Relaxed surfaces of Cd3Zr2 (I4/mmm)

Miller indices refer to the conventional cell with roughly a = 3.1 Å, c = 21.5 Å. A slab's termination, or an adsorbate's site, needn't be the most stable one. Unless it was free, the lattice is the bulk crystal's, which may come from another functional.

A (001) slab (Cd3Zr2), relaxed in RPBE:
5
Lattice="3.1837 0 0 0 3.1837 0 0 0 23.828" pbc="T T F"
Cd 0 0 7.564
Zr 1.592 1.592 9.707
Cd 0 0 11.914
Zr 1.592 1.592 14.121
Cd 0 0 16.264

A (001) slab with H added as an adsorbate (Cd12HZr8), relaxed in RPBE with the first 12 atoms held:
21
Lattice="6.3673 0 0 0 6.3673 0 0 0 23.828" pbc="T T F"
Cd 0 0 6.314
Cd 3.184 0 6.314
Cd 0 3.184 6.314
Cd 3.184 3.184 6.314
Zr 1.592 1.592 8.457
Zr 4.775 1.592 8.457
Zr 1.592 4.775 8.457
Zr 4.775 4.775 8.457
Cd 0 0 10.664
Cd 3.184 0 10.664
Cd 0 3.184 10.664
Cd 3.184 3.184 10.664
Zr 4.775 1.592 12.843
Zr 1.592 4.775 12.843
Zr 4.775 4.775 12.864
Zr 1.592 1.592 13.058
Cd 3.244 3.244 14.993
Cd 6.307 3.244 14.993
Cd 3.244 6.307 14.993
Cd 6.307 6.307 14.993
H 1.592 1.592 15.147

A (001) slab with H added as an adsorbate (Cd12HZr8), relaxed in RPBE with the first 12 atoms held:
21
Lattice="6.3673 0 0 0 6.3673 0 0 0 23.828" pbc="T T F"
Cd 0 0 6.314
Cd 3.184 0 6.314
Cd 0 3.184 6.314
Cd 3.184 3.184 6.314
Zr 1.592 1.592 8.457
Zr 4.775 1.592 8.457
Zr 1.592 4.775 8.457
Zr 4.775 4.775 8.457
Cd 0 0 10.664
Cd 3.184 0 10.664
Cd 0 3.184 10.664
Cd 3.184 3.184 10.664
Zr 1.592 1.592 12.794
Zr 1.592 4.775 12.794
Zr 4.775 1.553 12.952
Zr 4.775 4.815 12.952
Cd 0.002 3.184 14.98
Cd 3.182 3.184 14.98
Cd 0.051 0 15.152
Cd 3.133 0 15.152
H 1.592 0 16.386

A (001) slab with OH added as an adsorbate (Cd12HOZr8), relaxed in RPBE with the first 12 atoms held:
22
Lattice="6.3673 0 0 0 6.3673 0 0 0 23.828" pbc="T T F"
Cd 0 0 6.314
Cd 3.184 0 6.314
Cd 0 3.184 6.314
Cd 3.184 3.184 6.314
Zr 1.592 1.592 8.457
Zr 4.775 1.592 8.457
Zr 1.592 4.775 8.457
Zr 4.775 4.775 8.457
Cd 0 0 10.664
Cd 3.184 0 10.664
Cd 0 3.184 10.664
Cd 3.184 3.184 10.664
Zr 1.585 1.592 12.817
Zr 4.777 1.592 12.794
Zr 1.562 4.775 12.93
Zr 4.81 4.775 12.916
Cd 3.192 0.009 14.96
Cd 3.192 3.175 14.96
Cd 6.366 3.191 15.152
Cd 6.366 6.36 15.152
O 6.215 1.592 16.779
H 0.641 1.592 17.34

A (001) slab with OH added as an adsorbate (Cd12HOZr8), relaxed in RPBE with the first 12 atoms held:
22
Lattice="6.3673 0 0 0 6.3673 0 0 0 23.828" pbc="T T F"
Cd 0 0 6.314
Cd 3.184 0 6.314
Cd 0 3.184 6.314
Cd 3.184 3.184 6.314
Zr 1.592 1.592 8.457
Zr 4.775 1.592 8.457
Zr 1.592 4.775 8.457
Zr 4.775 4.775 8.457
Cd 0 0 10.664
Cd 3.184 0 10.664
Cd 0 3.184 10.664
Cd 3.184 3.184 10.664
Zr 1.588 1.588 12.747
Zr 4.768 1.593 12.866
Zr 1.593 4.768 12.866
Zr 4.795 4.795 13.023
Cd 3.179 3.179 15.015
Cd 3.143 0.046 15.081
Cd 0.046 3.143 15.081
Cd 6.343 6.343 15.123
O 1.29 1.29 16.524
H 1.162 1.162 17.483

A (001) slab with OH added as an adsorbate (Cd12HOZr8), relaxed in RPBE with the first 12 atoms held:
22
Lattice="6.3673 0 0 0 6.3673 0 0 0 23.828" pbc="T T F"
Cd 0 0 6.314
Cd 3.184 0 6.314
Cd 0 3.184 6.314
Cd 3.184 3.184 6.314
Zr 1.592 1.592 8.457
Zr 4.775 1.592 8.457
Zr 1.592 4.775 8.457
Zr 4.775 4.775 8.457
Cd 0 0 10.664
Cd 3.184 0 10.664
Cd 0 3.184 10.664
Cd 3.184 3.184 10.664
Zr 1.592 1.592 12.739
Zr 4.775 1.592 12.866
Zr 1.592 4.775 12.866
Zr 4.775 4.775 13.053
Cd 0.022 0.022 15.083
Cd 3.162 0.022 15.083
Cd 0.022 3.162 15.083
Cd 3.162 3.162 15.083
O 1.592 1.592 16.445
H 1.592 1.592 17.422
